Relaxed structures from a DFT study of these cases:
- the reaction SiMe3Cl → SiMe3* + Cl* (SiMe3Cl = chlorotrimethylsilane) on amorphous Al2O3 with 7.2 OH per nm²
- the reaction SiMe3Cl → SiC3H9* + Cl* (SiMe3Cl = chlorotrimethylsilane) on amorphous Al2O3 with 7.2 OH per nm²
- the reaction O-H* + SiMe3Cl → O-SiMe3* + HCl (SiMe3Cl = chlorotrimethylsilane) on amorphous Al2O3 with 7.2 OH per nm²
- chlorotrimethylsilane adsorbed on amorphous Al2O3 with 7.2 OH per nm²

They can include metastable forms and reference structures, such as a clean host or a free molecule. Learned potentials proposed many of the starting structures, and made any amorphous part.

A slab (Al36C3ClH23O61Si), relaxed in r2SCAN+rVV10 with the first 52 atoms held:
125
Lattice="10.3634 0 0 -0.0736 10.699 0 0 0 30" pbc="T T F"
H 0.559 4.656 6
H 9.607 0.713 6.198
H 5.632 10.403 6.731
O 0.467 5.129 6.828
O 9.748 10.666 6.761
H 9.216 6.821 7.071
O 5.081 10.394 7.52
H 5.85 3.325 7.611
H 1.074 0.032 7.696
O 8.667 6.339 7.703
O 9.895 2.857 7.856
O 7.309 9.059 7.923
O 7.394 1.112 8.008
O 5.21 2.731 8.013
O 2.407 3.369 8.13
Al 9.449 4.684 8.081
Al 1.776 5.05 8.104
O 2.843 6.349 8.106
Al 8.641 10.293 8.097
O 1.708 0.529 8.281
Al 1.059 2.227 8.485
Al 5.694 1.061 8.626
O 7.882 4.029 8.639
O 9.609 8.793 8.656
Al 8.473 2.212 8.85
Al 5.698 9.097 8.78
Al 8.071 7.672 8.858
O 3.776 9.044 9.201
Al 3.864 3.176 9.336
O 0.419 4.942 9.326
O 9.387 0.712 9.424
Al 3.141 7.388 9.432
O 4.031 1.361 9.509
O 6.329 7.542 9.528
Al 2.936 10.63 9.5
O 5.972 10.427 9.972
Al 6.879 4.149 10.114
O 0.801 2.328 10.245
O 5.134 4.168 10.174
Al 10.305 8.272 10.16
O 1.593 7.613 10.329
O 9.011 7.104 10.36
O 7.605 2.534 10.503
O 2.728 4.054 10.619
Al 0.226 0.58 10.739
O 4.096 6.629 10.674
Al 0.954 4.024 10.782
O 1.936 10.629 10.955
O 7.274 5.504 11.122
Al 5.875 6.843 11.183
O 9.971 9.604 11.252
Al 4.009 4.947 11.604
Al 5.877 10.12 11.64
Al 8.894 5.928 11.707
O 10.068 4.554 11.958
Al 8.005 1.816 12.093
Al 1.991 7.277 12.079
O 9.725 1.309 12.209
O 6.367 8.453 12.197
O 4.379 10.545 12.499
O 6.868 0.555 12.583
O 2.477 5.652 12.564
O 5.236 5.974 12.618
O 0.283 7.433 12.671
Al 2.545 10.396 12.684
O 4.496 3.601 12.804
Al 10.1 9.137 12.901
O 2.749 8.53 13.066
O 7.606 3.118 13.18
O 2.297 1.437 13.296
O 8.626 5.929 13.515
O 0.889 10.237 13.526
Al 0.372 1.222 13.725
Al 3.503 2.547 13.782
Al 6.013 3.341 13.811
Al 9.702 4.348 13.835
Al 7.075 8.517 13.876
Al 5.366 0.23 14.035
O 8.824 8.609 13.955
Al 2.257 5.395 14.294
Al 5.145 6.155 14.319
O 0.218 2.889 14.362
O 5.055 1.91 14.49
Al 9.957 7.051 14.459
O 0.559 5.525 14.556
H 1.608 3.334 14.817
O 2.573 3.71 14.783
O 6.499 7.153 14.804
O 6.628 9.995 14.792
O 6.034 4.726 14.934
O 3.501 6.547 14.879
Al 2.858 8.341 14.935
O 3.905 9.974 14.907
O 9.44 0.839 14.976
Al 7.653 5.635 15.105
O 0.997 8.051 15.177
O 8.646 4.163 15.359
Al 8.024 10.674 15.705
Al 9.233 2.516 15.788
O 8.861 6.763 15.948
H 3.931 10.057 15.876
H 0.865 8.329 16.092
O 7.603 1.614 16.294
H 8.565 7.609 16.347
H 3.581 1.49 16.414
O 3.036 8.566 16.698
O 8.407 9.412 16.838
H 6.981 1.874 16.984
H 4.041 4.546 17.037
H 1.933 1.585 17.096
O 10.177 2.529 17.247
C 2.988 1.401 17.326
H 3.119 7.791 17.253
H 2.38 4.624 17.644
H 8.908 9.636 17.623
H 3.088 0.383 17.711
H 10.164 3.341 17.753
C 3.417 4.408 17.921
Si 3.555 2.663 18.551
H 3.733 5.123 18.683
Cl 5.62 2.335 18.864
H 1.651 2.569 20.081
C 2.732 2.452 20.2
H 2.916 1.456 20.605
H 3.081 3.187 20.927

A slab (Al36C3ClH23O61Si), relaxed in r2SCAN+rVV10 with the first 52 atoms held:
125
Lattice="10.3634 0 0 -0.0736 10.699 0 0 0 30" pbc="T T F"
H 0.559 4.656 6
H 9.607 0.713 6.198
H 5.632 10.403 6.731
O 0.467 5.129 6.828
O 9.748 10.666 6.761
H 9.216 6.821 7.071
O 5.081 10.394 7.52
H 5.85 3.325 7.611
H 1.074 0.032 7.696
O 8.667 6.339 7.703
O 9.895 2.857 7.856
O 7.309 9.059 7.923
O 7.394 1.112 8.008
O 5.21 2.731 8.013
O 2.407 3.369 8.13
Al 9.449 4.684 8.081
Al 1.776 5.05 8.104
O 2.843 6.349 8.106
Al 8.641 10.293 8.097
O 1.708 0.529 8.281
Al 1.059 2.227 8.485
Al 5.694 1.061 8.626
O 7.882 4.029 8.639
O 9.609 8.793 8.656
Al 8.473 2.212 8.85
Al 5.698 9.097 8.78
Al 8.071 7.672 8.858
O 3.776 9.044 9.201
Al 3.864 3.176 9.336
O 0.419 4.942 9.326
O 9.387 0.712 9.424
Al 3.141 7.388 9.432
O 4.031 1.361 9.509
O 6.329 7.542 9.528
Al 2.936 10.63 9.5
O 5.972 10.427 9.972
Al 6.879 4.149 10.114
O 0.801 2.328 10.245
O 5.134 4.168 10.174
Al 10.305 8.272 10.16
O 1.593 7.613 10.329
O 9.011 7.104 10.36
O 7.605 2.534 10.503
O 2.728 4.054 10.619
Al 0.226 0.58 10.739
O 4.096 6.629 10.674
Al 0.954 4.024 10.782
O 1.936 10.629 10.955
O 7.274 5.504 11.122
Al 5.875 6.843 11.183
O 9.971 9.604 11.252
Al 4.009 4.947 11.604
Al 5.886 10.12 11.641
Al 8.892 5.935 11.701
O 10.053 4.548 11.951
Al 8.014 1.816 12.088
Al 1.987 7.267 12.082
O 9.741 1.322 12.218
O 6.374 8.449 12.194
O 4.387 10.533 12.5
O 6.886 0.554 12.575
O 2.475 5.649 12.566
O 5.235 5.971 12.62
O 0.266 7.419 12.662
Al 2.551 10.393 12.688
O 4.52 3.566 12.76
Al 10.095 9.122 12.897
O 2.731 8.533 13.063
O 7.635 3.122 13.183
O 2.31 1.421 13.323
O 8.611 5.926 13.512
O 0.877 10.224 13.535
Al 0.398 1.204 13.719
Al 3.493 2.587 13.817
Al 6.013 3.334 13.78
Al 9.671 4.36 13.809
Al 7.066 8.508 13.875
Al 5.353 0.231 14.04
O 8.817 8.614 13.963
O 0.305 2.919 14.318
Al 2.267 5.352 14.309
Al 5.128 6.144 14.323
O 5.071 1.91 14.489
O 0.547 5.51 14.537
Al 9.958 7.038 14.461
H 1.237 3.248 14.649
O 2.636 3.74 14.788
O 6.489 7.146 14.806
O 6.631 9.996 14.785
O 6.041 4.715 14.917
O 3.491 6.566 14.876
Al 2.849 8.331 14.935
O 3.908 9.959 14.907
O 9.422 0.926 14.965
Al 7.638 5.63 15.094
O 0.982 8.044 15.174
O 8.649 4.138 15.343
Al 8.042 10.659 15.674
Al 9.137 2.515 15.881
O 8.854 6.737 15.945
H 3.923 10.041 15.877
H 0.833 8.374 16.069
H 8.572 7.584 16.348
H 3.555 1.456 16.406
O 7.598 1.558 16.374
O 3.002 8.588 16.7
O 8.494 9.404 16.788
H 4.221 4.422 17.011
H 1.924 1.627 17.097
H 6.955 1.768 17.064
C 2.967 1.383 17.322
O 10.154 2.575 17.274
H 3.052 7.817 17.265
H 10.335 3.445 17.631
H 8.893 9.643 17.626
H 3.013 0.357 17.694
H 2.596 4.652 17.653
C 3.614 4.349 17.915
Si 3.608 2.604 18.552
H 4.007 5.041 18.663
Cl 5.642 2.123 18.906
H 1.688 2.665 20.066
C 2.755 2.46 20.194
H 2.852 1.451 20.599
H 3.157 3.163 20.924

A slab (Al36C3ClH23O61Si), relaxed in r2SCAN+rVV10 with the first 52 atoms held:
125
Lattice="10.3634 0 0 -0.0736 10.699 0 0 0 30" pbc="T T F"
H 0.559 4.656 6
H 9.607 0.713 6.198
H 5.632 10.403 6.731
O 0.467 5.129 6.828
O 9.748 10.666 6.761
H 9.216 6.821 7.071
O 5.081 10.394 7.52
H 5.85 3.325 7.611
H 1.074 0.032 7.696
O 8.667 6.339 7.703
O 9.895 2.857 7.856
O 7.309 9.059 7.923
O 7.394 1.112 8.008
O 5.21 2.731 8.013
O 2.407 3.369 8.13
Al 9.449 4.684 8.081
Al 1.776 5.05 8.104
O 2.843 6.349 8.106
Al 8.641 10.293 8.097
O 1.708 0.529 8.281
Al 1.059 2.227 8.485
Al 5.694 1.061 8.626
O 7.882 4.029 8.639
O 9.609 8.793 8.656
Al 8.473 2.212 8.85
Al 5.698 9.097 8.78
Al 8.071 7.672 8.858
O 3.776 9.044 9.201
Al 3.864 3.176 9.336
O 0.419 4.942 9.326
O 9.387 0.712 9.424
Al 3.141 7.388 9.432
O 4.031 1.361 9.509
O 6.329 7.542 9.528
Al 2.936 10.63 9.5
O 5.972 10.427 9.972
Al 6.879 4.149 10.114
O 0.801 2.328 10.245
O 5.134 4.168 10.174
Al 10.305 8.272 10.16
O 1.593 7.613 10.329
O 9.011 7.104 10.36
O 7.605 2.534 10.503
O 2.728 4.054 10.619
Al 0.226 0.58 10.739
O 4.096 6.629 10.674
Al 0.954 4.024 10.782
O 1.936 10.629 10.955
O 7.274 5.504 11.122
Al 5.875 6.843 11.183
O 9.971 9.604 11.252
Al 4.009 4.947 11.604
Al 5.877 10.121 11.641
Al 8.894 5.927 11.706
O 10.069 4.552 11.959
Al 8.006 1.814 12.091
Al 1.993 7.276 12.082
O 9.727 1.312 12.206
O 6.366 8.452 12.194
O 4.378 10.545 12.5
O 6.871 0.553 12.583
O 2.482 5.653 12.573
O 5.237 5.972 12.619
O 0.284 7.436 12.674
Al 2.542 10.395 12.686
O 4.507 3.592 12.785
Al 10.097 9.138 12.901
O 2.748 8.533 13.068
O 7.608 3.117 13.175
O 2.294 1.436 13.289
O 8.628 5.931 13.512
O 0.885 10.237 13.531
Al 0.368 1.222 13.724
Al 3.508 2.544 13.758
Al 6.015 3.342 13.8
Al 9.707 4.346 13.836
Al 7.072 8.512 13.871
Al 5.355 0.231 14.038
O 8.82 8.614 13.957
Al 2.261 5.4 14.311
Al 5.143 6.155 14.321
O 0.219 2.885 14.378
O 5.054 1.913 14.487
Al 9.959 7.049 14.46
O 0.559 5.523 14.553
H 1.627 3.333 14.812
O 2.588 3.708 14.756
O 6.501 7.149 14.803
O 6.612 9.985 14.79
O 6.034 4.723 14.929
O 3.505 6.56 14.879
Al 2.856 8.346 14.939
O 3.879 10.001 14.908
O 9.416 0.838 14.955
Al 7.654 5.635 15.098
O 0.998 8.046 15.183
O 8.642 4.16 15.35
Al 8.016 10.663 15.688
Al 9.224 2.515 15.783
O 8.859 6.762 15.945
H 3.891 10.084 15.878
H 0.873 8.306 16.105
O 7.584 1.608 16.277
H 8.56 7.604 16.346
H 3.411 1.689 16.449
O 3.039 8.588 16.698
O 8.386 9.424 16.848
H 7.003 1.888 16.985
H 5.432 3.651 17.233
H 1.82 1.599 17.254
O 10.07 2.489 17.293
H 3.078 7.82 17.268
C 2.902 1.638 17.412
H 0.119 3.308 17.573
H 8.945 9.649 17.593
Cl 2.306 4.8 17.821
H 3.207 0.709 17.904
C 5.174 3.5 18.286
Si 3.365 3.095 18.464
H 5.774 2.677 18.69
H 5.449 4.402 18.836
C 2.866 2.852 20.235
H 1.798 2.637 20.302
H 3.407 2.009 20.673
H 3.074 3.74 20.834

A slab (Al36C3ClH23O61Si), relaxed in r2SCAN+rVV10 with the first 52 atoms held:
125
Lattice="10.3634 0 0 -0.0736 10.699 0 0 0 30" pbc="T T F"
H 0.559 4.656 6
H 9.607 0.713 6.198
H 5.632 10.403 6.731
O 0.467 5.129 6.828
O 9.748 10.666 6.761
H 9.216 6.821 7.071
O 5.081 10.394 7.52
H 5.85 3.325 7.611
H 1.074 0.032 7.696
O 8.667 6.339 7.703
O 9.895 2.857 7.856
O 7.309 9.059 7.923
O 7.394 1.112 8.008
O 5.21 2.731 8.013
O 2.407 3.369 8.13
Al 9.449 4.684 8.081
Al 1.776 5.05 8.104
O 2.843 6.349 8.106
Al 8.641 10.293 8.097
O 1.708 0.529 8.281
Al 1.059 2.227 8.485
Al 5.694 1.061 8.626
O 7.882 4.029 8.639
O 9.609 8.793 8.656
Al 8.473 2.212 8.85
Al 5.698 9.097 8.78
Al 8.071 7.672 8.858
O 3.776 9.044 9.201
Al 3.864 3.176 9.336
O 0.419 4.942 9.326
O 9.387 0.712 9.424
Al 3.141 7.388 9.432
O 4.031 1.361 9.509
O 6.329 7.542 9.528
Al 2.936 10.63 9.5
O 5.972 10.427 9.972
Al 6.879 4.149 10.114
O 0.801 2.328 10.245
O 5.134 4.168 10.174
Al 10.305 8.272 10.16
O 1.593 7.613 10.329
O 9.011 7.104 10.36
O 7.605 2.534 10.503
O 2.728 4.054 10.619
Al 0.226 0.58 10.739
O 4.096 6.629 10.674
Al 0.954 4.024 10.782
O 1.936 10.629 10.955
O 7.274 5.504 11.122
Al 5.875 6.843 11.183
O 9.971 9.604 11.252
Al 4.009 4.947 11.604
Al 5.886 10.122 11.642
Al 8.892 5.933 11.7
O 10.054 4.545 11.952
Al 8.017 1.815 12.086
Al 1.988 7.265 12.086
O 9.744 1.325 12.216
O 6.369 8.448 12.191
O 4.387 10.532 12.503
O 6.891 0.552 12.576
O 2.479 5.649 12.575
O 5.235 5.968 12.62
O 4.53 3.557 12.745
O 0.266 7.421 12.664
Al 2.548 10.39 12.689
Al 10.092 9.122 12.897
O 2.732 8.533 13.066
O 7.639 3.122 13.178
O 2.305 1.421 13.315
O 8.611 5.928 13.509
O 0.874 10.222 13.538
Al 0.396 1.203 13.72
Al 3.496 2.584 13.794
Al 6.016 3.332 13.77
Al 9.673 4.357 13.808
Al 7.061 8.503 13.87
Al 5.337 0.23 14.047
O 8.811 8.619 13.961
O 0.304 2.913 14.345
Al 2.267 5.355 14.325
Al 5.125 6.141 14.324
O 5.069 1.913 14.491
O 0.545 5.507 14.532
Al 9.958 7.035 14.461
H 1.25 3.247 14.65
O 2.636 3.73 14.764
O 6.487 7.142 14.805
O 6.612 9.987 14.785
O 6.042 4.711 14.912
O 3.494 6.571 14.877
Al 2.844 8.333 14.94
O 3.874 9.99 14.912
O 9.408 0.922 14.952
Al 7.639 5.63 15.09
O 0.981 8.037 15.178
O 8.647 4.139 15.337
Al 8.033 10.654 15.654
Al 9.143 2.518 15.873
O 8.851 6.74 15.941
H 3.869 10.081 15.881
H 0.851 8.319 16.092
O 7.578 1.567 16.333
H 8.565 7.585 16.345
H 3.204 1.702 16.444
O 3 8.598 16.702
O 8.468 9.42 16.794
H 6.904 1.827 16.962
H 5.373 3.592 17.119
O 10.055 2.531 17.328
H 3.033 7.829 17.271
H 1.761 1.504 17.454
C 2.849 1.605 17.471
H 0.181 3.326 17.551
H 8.977 9.66 17.57
H 3.275 0.692 17.901
Cl 2.264 4.772 17.891
C 5.165 3.483 18.187
Si 3.368 3.078 18.471
H 5.784 2.68 18.604
H 5.459 4.408 18.687
C 2.991 2.841 20.275
H 1.927 2.644 20.419
H 3.548 1.989 20.673
H 3.256 3.724 20.858

A slab (Al36C3ClH23O61Si), relaxed in r2SCAN+rVV10 with the first 52 atoms held:
125
Lattice="10.3634 0 0 -0.0736 10.699 0 0 0 30" pbc="T T F"
H 0.559 4.656 6
H 9.607 0.713 6.198
H 5.632 10.403 6.731
O 0.467 5.129 6.828
O 9.748 10.666 6.761
H 9.216 6.821 7.071
O 5.081 10.394 7.52
H 5.85 3.325 7.611
H 1.074 0.032 7.696
O 8.667 6.339 7.703
O 9.895 2.857 7.856
O 7.309 9.059 7.923
O 7.394 1.112 8.008
O 5.21 2.731 8.013
O 2.407 3.369 8.13
Al 9.449 4.684 8.081
Al 1.776 5.05 8.104
O 2.843 6.349 8.106
Al 8.641 10.293 8.097
O 1.708 0.529 8.281
Al 1.059 2.227 8.485
Al 5.694 1.061 8.626
O 7.882 4.029 8.639
O 9.609 8.793 8.656
Al 8.473 2.212 8.85
Al 5.698 9.097 8.78
Al 8.071 7.672 8.858
O 3.776 9.044 9.201
Al 3.864 3.176 9.336
O 0.419 4.942 9.326
O 9.387 0.712 9.424
Al 3.141 7.388 9.432
O 4.031 1.361 9.509
O 6.329 7.542 9.528
Al 2.936 10.63 9.5
O 5.972 10.427 9.972
Al 6.879 4.149 10.114
O 0.801 2.328 10.245
O 5.134 4.168 10.174
Al 10.305 8.272 10.16
O 1.593 7.613 10.329
O 9.011 7.104 10.36
O 7.605 2.534 10.503
O 2.728 4.054 10.619
Al 0.226 0.58 10.739
O 4.096 6.629 10.674
Al 0.954 4.024 10.782
O 1.936 10.629 10.955
O 7.274 5.504 11.122
Al 5.875 6.843 11.183
O 9.971 9.604 11.252
Al 4.009 4.947 11.604
Al 8.885 5.933 11.704
Al 5.933 10.136 11.662
O 10.07 4.564 11.971
Al 8.06 1.807 12.08
Al 1.973 7.264 12.075
O 9.803 1.357 12.216
O 6.358 8.424 12.185
O 7.095 0.437 12.514
O 2.467 5.648 12.564
O 5.227 5.962 12.614
O 4.421 10.524 12.558
O 0.272 7.455 12.698
Al 2.544 10.398 12.687
O 4.506 3.562 12.78
Al 10.058 9.148 12.892
O 2.758 8.519 13.04
O 7.593 3.086 13.174
O 2.307 1.421 13.325
O 8.622 5.954 13.514
O 0.872 10.211 13.535
Al 0.401 1.202 13.754
Al 3.469 2.598 13.833
Al 5.998 3.294 13.801
Al 9.707 4.398 13.834
Al 7.042 8.514 13.853
O 8.796 8.651 13.984
Al 5.148 0.168 14.191
Al 2.262 5.339 14.297
Al 5.129 6.119 14.309
O 0.308 2.929 14.37
O 5.014 1.882 14.52
Al 9.97 7.089 14.504
O 0.563 5.566 14.565
H 1.225 3.244 14.729
O 2.644 3.755 14.819
O 6.465 7.15 14.8
O 6.495 9.968 14.783
O 9.318 0.96 14.879
O 6.039 4.707 14.917
O 3.479 6.57 14.864
Al 2.818 8.324 14.874
O 3.622 10.007 14.975
Al 7.638 5.639 15.08
O 8.646 4.161 15.317
O 1.028 8.095 15.279
Al 8.023 0.005 15.59
H 3.064 10.488 15.665
H 0.795 8.876 15.827
Al 9.097 2.528 15.862
O 8.83 6.772 15.944
O 7.467 1.617 16.247
H 8.531 7.614 16.343
Cl 1.536 0.134 16.73
O 3.329 8.138 16.802
O 8.372 9.495 16.767
H 3.321 7.171 16.854
H 6.906 1.78 17.007
H 5.59 10.253 17.138
O 9.942 2.61 17.342
H 9.123 9.716 17.327
H 0.281 1.973 17.496
H 4.207 0.473 17.637
H 6.078 7.466 17.9
C 4.838 10.388 17.917
Si 4.016 8.764 18.257
C 5.304 7.486 18.673
H 4.881 6.481 18.768
H 5.36 10.698 18.827
H 1.936 9.603 19.247
C 2.678 8.856 19.531
H 5.795 7.718 19.62
H 2.173 7.894 19.648
H 3.096 9.132 20.502

A slab (Al36C3ClH23O61Si), relaxed in r2SCAN+rVV10 with the first 52 atoms held:
125
Lattice="10.3634 0 0 -0.0736 10.699 0 0 0 30" pbc="T T F"
H 0.559 4.656 6
H 9.607 0.713 6.198
H 5.632 10.403 6.731
O 0.467 5.129 6.828
O 9.748 10.666 6.761
H 9.216 6.821 7.071
O 5.081 10.394 7.52
H 5.85 3.325 7.611
H 1.074 0.032 7.696
O 8.667 6.339 7.703
O 9.895 2.857 7.856
O 7.309 9.059 7.923
O 7.394 1.112 8.008
O 5.21 2.731 8.013
O 2.407 3.369 8.13
Al 9.449 4.684 8.081
Al 1.776 5.05 8.104
O 2.843 6.349 8.106
Al 8.641 10.293 8.097
O 1.708 0.529 8.281
Al 1.059 2.227 8.485
Al 5.694 1.061 8.626
O 7.882 4.029 8.639
O 9.609 8.793 8.656
Al 8.473 2.212 8.85
Al 5.698 9.097 8.78
Al 8.071 7.672 8.858
O 3.776 9.044 9.201
Al 3.864 3.176 9.336
O 0.419 4.942 9.326
O 9.387 0.712 9.424
Al 3.141 7.388 9.432
O 4.031 1.361 9.509
O 6.329 7.542 9.528
Al 2.936 10.63 9.5
O 5.972 10.427 9.972
Al 6.879 4.149 10.114
O 0.801 2.328 10.245
O 5.134 4.168 10.174
Al 10.305 8.272 10.16
O 1.593 7.613 10.329
O 9.011 7.104 10.36
O 7.605 2.534 10.503
O 2.728 4.054 10.619
Al 0.226 0.58 10.739
O 4.096 6.629 10.674
Al 0.954 4.024 10.782
O 1.936 10.629 10.955
O 7.274 5.504 11.122
Al 5.875 6.843 11.183
O 9.971 9.604 11.252
Al 4.009 4.947 11.604
Al 5.887 10.12 11.641
Al 8.892 5.935 11.702
O 10.053 4.548 11.951
Al 8.015 1.817 12.087
Al 1.986 7.266 12.083
O 9.741 1.323 12.216
O 6.374 8.449 12.194
O 4.388 10.531 12.498
O 6.887 0.555 12.573
O 2.475 5.648 12.567
O 5.234 5.971 12.62
O 0.264 7.419 12.662
Al 2.552 10.392 12.688
O 4.519 3.566 12.76
Al 10.094 9.121 12.898
O 2.731 8.531 13.063
O 7.636 3.123 13.182
O 2.309 1.422 13.323
O 8.61 5.926 13.513
O 0.877 10.223 13.535
Al 0.399 1.203 13.718
Al 3.493 2.587 13.817
Al 6.013 3.334 13.779
Al 9.669 4.358 13.808
Al 7.065 8.508 13.876
Al 5.348 0.231 14.04
O 8.816 8.617 13.967
O 0.305 2.917 14.32
Al 2.266 5.351 14.31
Al 5.127 6.144 14.323
O 5.072 1.91 14.488
O 0.547 5.509 14.537
Al 9.958 7.036 14.464
H 1.236 3.247 14.651
O 2.636 3.739 14.791
O 6.488 7.145 14.807
O 6.627 9.996 14.783
O 6.041 4.715 14.917
O 3.49 6.565 14.877
Al 2.847 8.33 14.936
O 3.898 9.968 14.904
O 9.419 0.923 14.959
Al 7.638 5.628 15.096
O 0.981 8.043 15.176
O 8.649 4.136 15.345
Al 8.042 10.655 15.671
Al 9.142 2.511 15.88
O 8.853 6.736 15.946
H 3.907 10.055 15.874
H 0.824 8.378 16.068
H 8.571 7.583 16.35
H 3.621 1.494 16.431
O 7.603 1.553 16.377
O 3.01 8.591 16.698
O 8.489 9.397 16.785
H 4.274 4.441 17.012
H 1.996 1.62 17.143
H 6.968 1.765 17.074
O 10.163 2.567 17.27
H 3.061 7.825 17.269
C 3.049 1.405 17.356
H -0.006 3.436 17.62
H 3.128 0.38 17.727
H 2.654 4.673 17.667
H 8.791 9.635 17.662
C 3.675 4.376 17.923
Si 3.682 2.638 18.577
H 4.072 5.078 18.659
Cl 5.72 2.168 18.93
H 1.762 2.681 20.091
C 2.833 2.499 20.221
H 2.952 1.499 20.64
H 3.22 3.221 20.941

A slab (Al36H14O61), relaxed in r2SCAN+rVV10 with the first 52 atoms held:
111
Lattice="10.3634 0 0 -0.0736 10.699 0 0 0 30" pbc="T T F"
H 0.559 4.656 6
H 9.607 0.713 6.198
H 5.632 10.403 6.731
O 0.467 5.129 6.828
O 9.748 10.666 6.761
H 9.216 6.821 7.071
O 5.081 10.394 7.52
H 5.85 3.325 7.611
H 1.074 0.032 7.696
O 8.667 6.339 7.703
O 9.895 2.857 7.856
O 7.309 9.059 7.923
O 7.394 1.112 8.008
O 5.21 2.731 8.013
O 2.407 3.369 8.13
Al 9.449 4.684 8.081
Al 1.776 5.05 8.104
O 2.843 6.349 8.106
Al 8.641 10.293 8.097
O 1.708 0.529 8.281
Al 1.059 2.227 8.485
Al 5.694 1.061 8.626
O 7.882 4.029 8.639
O 9.609 8.793 8.656
Al 8.473 2.212 8.85
Al 5.698 9.097 8.78
Al 8.071 7.672 8.858
O 3.776 9.044 9.201
Al 3.864 3.176 9.336
O 0.419 4.942 9.326
O 9.387 0.712 9.424
Al 3.141 7.388 9.432
O 4.031 1.361 9.509
O 6.329 7.542 9.528
Al 2.936 10.63 9.5
O 5.972 10.427 9.972
Al 6.879 4.149 10.114
O 0.801 2.328 10.245
O 5.134 4.168 10.174
Al 10.305 8.272 10.16
O 1.593 7.613 10.329
O 9.011 7.104 10.36
O 7.605 2.534 10.503
O 2.728 4.054 10.619
Al 0.226 0.58 10.739
O 4.096 6.629 10.674
Al 0.954 4.024 10.782
O 1.936 10.629 10.955
O 7.274 5.504 11.122
Al 5.875 6.843 11.183
O 9.971 9.604 11.252
Al 4.009 4.947 11.604
Al 5.877 10.121 11.641
Al 8.894 5.928 11.705
O 10.069 4.554 11.958
Al 8.005 1.816 12.093
Al 1.991 7.277 12.08
O 9.727 1.316 12.201
O 6.366 8.452 12.194
O 4.379 10.544 12.5
O 6.87 0.554 12.584
O 2.477 5.652 12.566
O 5.235 5.974 12.619
O 0.282 7.434 12.671
Al 2.545 10.4 12.686
O 4.49 3.603 12.811
Al 10.099 9.138 12.902
O 2.748 8.531 13.067
O 7.602 3.119 13.176
O 2.298 1.442 13.297
O 8.628 5.929 13.514
O 0.889 10.24 13.525
Al 0.372 1.226 13.716
Al 3.503 2.549 13.798
Al 6.011 3.341 13.811
Al 9.705 4.349 13.834
Al 7.071 8.514 13.872
Al 5.358 0.233 14.039
O 8.82 8.613 13.955
Al 2.26 5.393 14.296
Al 5.144 6.152 14.322
O 0.225 2.891 14.364
O 5.055 1.911 14.498
Al 9.956 7.051 14.458
O 0.561 5.527 14.555
H 1.609 3.336 14.822
O 2.575 3.712 14.803
O 6.5 7.151 14.803
O 6.618 9.989 14.791
O 9.41 0.845 14.931
O 6.038 4.725 14.933
O 3.499 6.55 14.883
Al 2.853 8.345 14.936
O 3.884 9.997 14.908
Al 7.655 5.631 15.101
O 0.991 8.055 15.176
O 8.651 4.156 15.354
Al 8.027 10.663 15.684
Al 9.243 2.51 15.781
O 8.86 6.76 15.945
H 3.904 10.07 15.879
H 0.844 8.372 16.076
O 7.608 1.602 16.301
H 8.566 7.603 16.348
O 3.036 8.598 16.69
O 8.417 9.42 16.835
H 7.065 1.848 17.05
O 10.139 2.434 17.255
H 3.035 7.853 17.289
H 0.182 3.223 17.608
H 8.954 9.659 17.592
